Relaxed crystal structures

Mg8FeAl15O32 (R-3m), relaxed in r2SCAN:
{"group": "R-3m", "cell": {"a": 11.452, "c": 14.081}, "sites": [["Mg", "6c", 0, 0, 0.3762], ["Mg", "18h", 0.1659, 0.8341, 0.708], ["Fe", "3a", 0, 0, 0], ["Al", "9e", 0.5, 0, 0], ["Al", "18g", 0.25, 0, 0.5], ["Al", "18h", 0.0836, 0.9164, 0.169], ["O", "6c", 0, 0, 0.2382], ["O", "18h", 0.0767, 0.9233, 0.9062], ["O", "18h", 0.0923, 0.9077, 0.4216], ["O", "18h", 0.1663, 0.8337, 0.0973], ["O", "36i", 0.0188, 0.26, 0.2464]]}

Mg8PdAl15O32 (R-3m), relaxed in r2SCAN:
{"group": "R-3m", "cell": {"a": 11.452, "c": 14.161}, "sites": [["Mg", "6c", 0, 0, 0.3773], ["Mg", "18h", 0.1661, 0.8339, 0.7071], ["Pd", "3a", 0, 0, 0], ["Al", "9e", 0.5, 0, 0], ["Al", "18g", 0.2502, 0, 0.5], ["Al", "18h", 0.0837, 0.9163, 0.1712], ["O", "6c", 0, 0, 0.2404], ["O", "18h", 0.0781, 0.9219, 0.9009], ["O", "18h", 0.0924, 0.9076, 0.422], ["O", "18h", 0.1658, 0.8342, 0.0979], ["O", "36i", 0.0188, 0.2605, 0.2472]]}

AgMg8Al15O32 (R-3m), relaxed in r2SCAN:
{"group": "R-3m", "cell": {"a": 11.461, "c": 14.194}, "sites": [["Ag", "3a", 0, 0, 0], ["Mg", "6c", 0, 0, 0.3779], ["Mg", "18h", 0.1657, 0.8343, 0.7071], ["Al", "9e", 0.5, 0, 0], ["Al", "18g", 0.2502, 0, 0.5], ["Al", "18h", 0.0837, 0.9163, 0.1721], ["O", "6c", 0, 0, 0.2412], ["O", "18h", 0.0794, 0.9206, 0.8982], ["O", "18h", 0.0924, 0.9076, 0.4222], ["O", "18h", 0.1657, 0.8343, 0.098], ["O", "36i", 0.0192, 0.261, 0.2475]]}

Mg8Al15OsO32 (R-3m), relaxed in r2SCAN:
{"group": "R-3m", "cell": {"a": 11.438, "c": 14.19}, "sites": [["Mg", "6c", 0, 0, 0.1224], ["Mg", "18h", 0.1664, 0.8336, 0.4599], ["Al", "9d", 0.5, 0, 0.5], ["Al", "18f", 0.2503, 0, 0], ["Al", "18h", 0.0837, 0.9163, 0.6721], ["Os", "3b", 0, 0, 0.5], ["O", "6c", 0, 0, 0.2589], ["O", "18h", 0.0771, 0.9229, 0.401], ["O", "18h", 0.0925, 0.9075, 0.9221], ["O", "18h", 0.1657, 0.8343, 0.5983], ["O", "36i", 0.0184, 0.2604, 0.7474]]}

CuMg8Al15O32 (R-3m), relaxed in r2SCAN:
{"group": "R-3m", "cell": {"a": 11.439, "c": 14.058}, "sites": [["Cu", "3a", 0, 0, 0], ["Mg", "6c", 0, 0, 0.3759], ["Mg", "18h", 0.1663, 0.8337, 0.7075], ["Al", "9e", 0.5, 0, 0], ["Al", "18g", 0.2501, 0, 0.5], ["Al", "18h", 0.0833, 0.9167, 0.1681], ["O", "6c", 0, 0, 0.2381], ["O", "18h", 0.076, 0.924, 0.9073], ["O", "18h", 0.0924, 0.9076, 0.4215], ["O", "18h", 0.1664, 0.8336, 0.0974], ["O", "36i", 0.0183, 0.2595, 0.2461]]}

CuMg8Al15O32 (R-3m), relaxed in PBE0:
{"group": "R-3m", "cell": {"a": 11.427, "c": 14.04}, "sites": [["Cu", "3a", 0, 0, 0], ["Mg", "6c", 0, 0, 0.3758], ["Mg", "18h", 0.1664, 0.8336, 0.7076], ["Al", "9e", 0.5, 0, 0], ["Al", "18g", 0.2501, 0, 0.5], ["Al", "18h", 0.0834, 0.9166, 0.168], ["O", "6c", 0, 0, 0.2378], ["O", "18h", 0.0757, 0.9243, 0.9079], ["O", "18h", 0.0924, 0.9076, 0.4214], ["O", "18h", 0.1664, 0.8336, 0.0974], ["O", "36i", 0.0183, 0.2595, 0.246]]}

Mg8CoAl15O32 (R-3m), relaxed in r2SCAN:
{"group": "R-3m", "cell": {"a": 11.427, "c": 14.015}, "sites": [["Mg", "6c", 0, 0, 0.3752], ["Mg", "18h", 0.1665, 0.8335, 0.959], ["Co", "3a", 0, 0, 0], ["Al", "9e", 0.5, 0, 0], ["Al", "18g", 0.2501, 0, 0.5], ["Al", "18h", 0.0832, 0.9168, 0.1669], ["O", "6c", 0, 0, 0.237], ["O", "18h", 0.0745, 0.9255, 0.9107], ["O", "18h", 0.0924, 0.9076, 0.4212], ["O", "18h", 0.1666, 0.8334, 0.0972], ["O", "36i", 0.0179, 0.259, 0.2456]]}

Mg8NiAl15O32 (R-3m), relaxed in r2SCAN:
{"group": "R-3m", "cell": {"a": 11.434, "c": 14.04}, "sites": [["Mg", "6c", 0, 0, 0.3756], ["Mg", "18h", 0.1666, 0.8334, 0.7075], ["Ni", "3a", 0, 0, 0], ["Al", "9e", 0.5, 0, 0], ["Al", "18g", 0.2501, 0, 0.5], ["Al", "18h", 0.0833, 0.9167, 0.1676], ["O", "6c", 0, 0, 0.2376], ["O", "18h", 0.0753, 0.9247, 0.9088], ["O", "18h", 0.0924, 0.9076, 0.4214], ["O", "18h", 0.1665, 0.8335, 0.0973], ["O", "36i", 0.0181, 0.2593, 0.2459]]}

Mg8Al15RuO32 (R-3m), relaxed in r2SCAN:
{"group": "R-3m", "cell": {"a": 11.444, "c": 14.147}, "sites": [["Mg", "6c", 0, 0, 0.123], ["Mg", "18h", 0.1664, 0.8336, 0.2071], ["Al", "9d", 0.5, 0, 0.5], ["Al", "18f", 0.2502, 0, 0], ["Al", "18h", 0.0836, 0.9164, 0.6708], ["Ru", "3b", 0, 0, 0.5], ["O", "6c", 0, 0, 0.26], ["O", "18h", 0.0772, 0.9228, 0.4027], ["O", "18h", 0.0924, 0.9076, 0.9219], ["O", "18h", 0.1659, 0.8341, 0.5979], ["O", "36i", 0.0186, 0.2603, 0.747]]}
